Relaxed surfaces of Ta2Ru (I4/mmm)

Miller indices refer to the conventional cell with roughly a = 3.2 Å, c = 9.8 Å. A slab's termination, or an adsorbate's site, needn't be the most stable one. Unless it was free, the lattice is the bulk crystal's, which may come from another functional.

A (001) slab (6 Ru and 12 Ta atoms), relaxed in r2SCAN:
18
Lattice="4.5032 0 0 0 4.5032 0 0 0 29.5283" pbc="T T F"
Ru 0 0 7.74
Ta 2.252 0 8.98
Ta 0 2.252 8.981
Ta 2.252 2.252 10.693
Ta 0 0 10.751
Ru 2.252 0 12.326
Ru 0 2.252 12.341
Ta 0 0 13.91
Ta 2.252 2.252 13.901
Ta 2.252 0 15.618
Ta 0 2.252 15.627
Ru 0 0 17.202
Ru 2.252 2.252 17.187
Ta 2.252 0 18.778
Ta 0 2.252 18.835
Ta 0 0 20.549
Ta 2.252 2.252 20.547
Ru 2.252 0 21.788

A (001) slab with Ru2 beyond the crystal's formula (4 Ru and 4 Ta atoms), relaxed in r2SCAN:
8
Lattice="3.1843 0 0 0 3.1843 0 0 0 26.3581" pbc="T T F"
Ru 0 0 7.87
Ta 1.592 1.592 9.056
Ru 0 0 10.76
Ta 1.592 1.592 12.295
Ta 0 0 14.063
Ru 1.592 1.592 15.598
Ta 0 0 17.302
Ru 1.592 1.592 18.488

A (001) slab with Ru beyond the crystal's formula (3 Ru and 4 Ta atoms), relaxed in r2SCAN:
7
Lattice="3.1843 0 0 0 3.1843 0 0 0 24.6522" pbc="T T F"
Ru 0 0 7.7
Ta 1.592 1.592 8.973
Ta 0 0 10.743
Ru 1.592 1.592 12.326
Ta 0 0 13.909
Ta 1.592 1.592 15.679
Ru 0 0 16.952
